Relaxed crystal structures

Bi2GeSe5 (P-3m1), relaxed in r2SCAN+rVV10:
{"group": "P-3m1", "cell": {"a": 3.903, "c": 17.533}, "sites": [["Bi", "2d", "1/3", "2/3", 0.3839], ["Ge", "1a", 0, 0, 0], ["Se", "1b", 0, 0, 0.5], ["Se", "2d", "1/3", "2/3", 0.7117], ["Se", "2d", "1/3", "2/3", 0.9195]]}

Bi2GeSe5 (P21/c), relaxed in r2SCAN+rVV10:
{"group": "P2_1/c", "cell": {"a": 16.19, "b": 16.61, "c": 7.136, "beta": 98.62}, "sites": [["Ge", "4e", 0.9603, 0.0749, 0.0763], ["Ge", "4e", 0.0019, 0.2299, 0.4153], ["Se", "4e", 0.9465, 0.0979, 0.3979], ["Se", "4e", 0.9003, 0.9491, 0.9781], ["Se", "4e", 0.89, 0.1781, 0.882], ["Se", "4e", 0.0971, 0.2511, 0.1974], ["Se", "4e", 0.5011, 0.0625, 0.2506], ["Se", "4e", 0.5011, 0.3129, 0.2503], ["Bi", "4e", 0.6225, 0.0619, 0.6245], ["Bi", "4e", 0.6213, 0.3119, 0.6271], ["Bi", "4e", 0.6207, 0.5627, 0.6282], ["Bi", "4e", 0.6199, 0.8129, 0.6243], ["Se", "4e", 0.7179, 0.062, -0.0045], ["Se", "4e", 0.7187, 0.3134, -0.0076], ["Se", "4e", 0.7201, 0.5637, -0.0078], ["Se", "4e", 0.7161, 0.812, -0.0086]]}

Bi2GeSe5 (P21/c), relaxed in r2SCAN+rVV10:
{"group": "P2_1/c", "cell": {"a": 12.383, "b": 7.938, "c": 10.29, "beta": 108.56}, "sites": [["Bi", "4e", 0.1611, 0.2016, 0.603], ["Bi", "4e", 0.5257, 0.5696, 0.2914], ["Ge", "4e", 0.213, 0.6338, 0.5229], ["Se", "4e", 0.2686, 0.5264, 0.7519], ["Se", "4e", 0.0983, 0.426, 0.3788], ["Se", "4e", 0.3999, 0.6759, 0.5061], ["Se", "4e", 0.0988, 0.8756, 0.4731], ["Se", "4e", 0.3676, 0.3492, 0.062]]}

Bi2GeSe5 (Cmc21), relaxed in r2SCAN+rVV10:
{"group": "Cmc2_1", "cell": {"a": 23.69, "b": 6.626, "c": 6.228}, "sites": [["Bi", "8b", 0.1778, 0.2111, 0], ["Ge", "4a", 0, 0.1441, 0.0612], ["Se", "4a", 0, 0.19, 0.4377], ["Se", "8b", 0.0735, 0.3378, 0.9085], ["Se", "8b", 0.1778, 0.1957, 0.4428]]}

Bi2GeSe5 (Pm), relaxed in r2SCAN+rVV10:
{"group": "Pm", "cell": {"a": 7.312, "b": 3.908, "c": 16.051, "beta": 88.71}, "sites": [["Ge", "1a", 0, 0, 0.998], ["Ge", "1a", 0.4993, 0, 0.9949], ["Se", "1a", 0.2476, 0, 0.0914], ["Se", "1a", 0.7423, 0, 0.091], ["Se", "1b", 0.0061, 0.5, 0.9072], ["Se", "1b", 0.5031, 0.5, 0.9041], ["Se", "1a", 0.6241, 0, 0.4961], ["Se", "1b", 0.125, 0.5, 0.4947], ["Bi", "1a", 0.9395, 0, 0.6165], ["Bi", "1b", 0.4371, 0.5, 0.62], ["Se", "1a", 0.2607, 0, 0.7193], ["Se", "1b", 0.7618, 0.5, 0.7156], ["Bi", "1a", 0.3102, 0, 0.372], ["Bi", "1b", 0.807, 0.5, 0.3739], ["Se", "1a", 0.9871, 0, 0.2753], ["Se", "1b", 0.4878, 0.5, 0.2723]]}

Bi2GeSe5 (P21/m), relaxed in r2SCAN+rVV10:
{"group": "P2_1/m", "cell": {"a": 7.315, "b": 3.93, "c": 62.289, "beta": 90.5}, "sites": [["Se", "2e", 0.1263, 0.75, 0.0189], ["Se", "2e", 0.6262, 0.75, 0.0189], ["Ge", "2e", 0.128, 0.25, 0.0422], ["Ge", "2e", 0.6279, 0.25, 0.0422], ["Se", "2e", 0.3796, 0.25, 0.0666], ["Se", "2e", 0.8799, 0.25, 0.0666], ["Se", "2e", 0.1324, 0.75, 0.108], ["Se", "2e", 0.6332, 0.75, 0.1078], ["Ge", "2e", 0.3853, 0.75, 0.1323], ["Ge", "2e", 0.884, 0.75, 0.1324], ["Se", "2e", 0.3868, 0.25, 0.1556], ["Se", "2e", 0.8832, 0.25, 0.1557], ["Se", "2e", 0.1507, 0.25, 0.2043], ["Se", "2e", 0.6509, 0.75, 0.2033], ["Bi", "2e", 0.4815, 0.25, 0.2289], ["Bi", "2e", 0.98, 0.75, 0.2297], ["Se", "2e", 0.804, 0.25, 0.261], ["Se", "2e", 0.3041, 0.75, 0.2607], ["Bi", "2e", 0.1288, 0.25, 0.2922], ["Bi", "2e", 0.6287, 0.75, 0.2925], ["Se", "2e", 0.4573, 0.25, 0.3178], ["Se", "2e", 0.9577, 0.75, 0.3178], ["Se", "2e", 0.7814, 0.25, 0.3633], ["Se", "2e", 0.2813, 0.75, 0.3633], ["Bi", "2e", 0.1104, 0.25, 0.3888], ["Bi", "2e", 0.6104, 0.75, 0.3888], ["Se", "2e", 0.4347, 0.25, 0.4203], ["Se", "2e", 0.9347, 0.75, 0.4203], ["Bi", "2e", 0.759, 0.25, 0.4518], ["Bi", "2e", 0.259, 0.75, 0.4518], ["Se", "2e", 0.088, 0.25, 0.4772], ["Se", "2e", 0.588, 0.75, 0.4772]]}

Bi2GeSe5 (C2/c), relaxed in r2SCAN+rVV10:
{"group": "C2/c", "cell": {"a": 19.49, "b": 8.747, "c": 13.277, "beta": 125.25}, "sites": [["Bi", "8f", 0.5464, 0.7976, 0.4424], ["Bi", "8f", 0.129, 0.3104, 0.8196], ["Ge", "8f", 0.3197, 0.5841, 0.1784], ["Se", "8f", 0.4334, 0.4515, 0.3449], ["Se", "8f", 0.3837, 0.8256, 0.1904], ["Se", "8f", 0.21, 0.6968, 0.1789], ["Se", "8f", 0.3008, 0.4415, 0.0119], ["Se", "8f", 0.0438, 0.389, 0.933]]}

Bi2GeSe5 (Pnma), relaxed in r2SCAN+rVV10:
{"group": "Pnma", "cell": {"a": 12.455, "b": 3.917, "c": 17.622}, "sites": [["Bi", "4c", 0.1172, 0.25, 0.0871], ["Bi", "4c", 0.2461, 0.25, 0.3947], ["Ge", "4c", 0.4841, 0.25, 0.7963], ["Se", "4c", 0.0809, 0.25, 0.925], ["Se", "4c", 0.2277, 0.25, 0.55], ["Se", "4c", 0.3293, 0.25, 0.7239], ["Se", "4c", 0.4011, 0.25, 0.224], ["Se", "4c", 0.4239, 0.25, 0.9239]]}

Bi2GeSe5 (P21/c), relaxed in r2SCAN:
{"group": "P2_1/c", "cell": {"a": 16.734, "b": 16.735, "c": 7.187, "beta": 98.49}, "sites": [["Ge", "4e", 0.963, 0.0758, 0.0726], ["Ge", "4e", 0.0042, 0.2307, 0.4098], ["Se", "4e", 0.95, 0.1, 0.3914], ["Se", "4e", 0.9027, 0.9511, 0.9822], ["Se", "4e", 0.8958, 0.178, 0.8781], ["Se", "4e", 0.096, 0.2513, 0.1911], ["Se", "4e", 0.5009, 0.0625, 0.2506], ["Se", "4e", 0.5009, 0.3128, 0.2505], ["Bi", "4e", 0.6181, 0.0623, 0.6241], ["Bi", "4e", 0.6179, 0.3123, 0.6263], ["Bi", "4e", 0.6172, 0.5625, 0.6263], ["Bi", "4e", 0.6164, 0.8126, 0.6238], ["Se", "4e", 0.7109, 0.0622, 0.9926], ["Se", "4e", 0.7112, 0.3131, 0.9915], ["Se", "4e", 0.7113, 0.5633, 0.9905], ["Se", "4e", 0.7094, 0.8121, 0.99]]}

Bi2GeSe5 (Pnma), relaxed in r2SCAN:
{"group": "Pnma", "cell": {"a": 12.637, "b": 3.937, "c": 17.966}, "sites": [["Bi", "4c", 0.1176, 0.25, 0.0858], ["Bi", "4c", 0.2514, 0.25, 0.3957], ["Ge", "4c", 0.4778, 0.25, 0.7933], ["Se", "4c", 0.0788, 0.25, 0.9263], ["Se", "4c", 0.2297, 0.25, 0.5474], ["Se", "4c", 0.3283, 0.25, 0.7191], ["Se", "4c", 0.4082, 0.25, 0.2239], ["Se", "4c", 0.4175, 0.25, 0.9186]]}
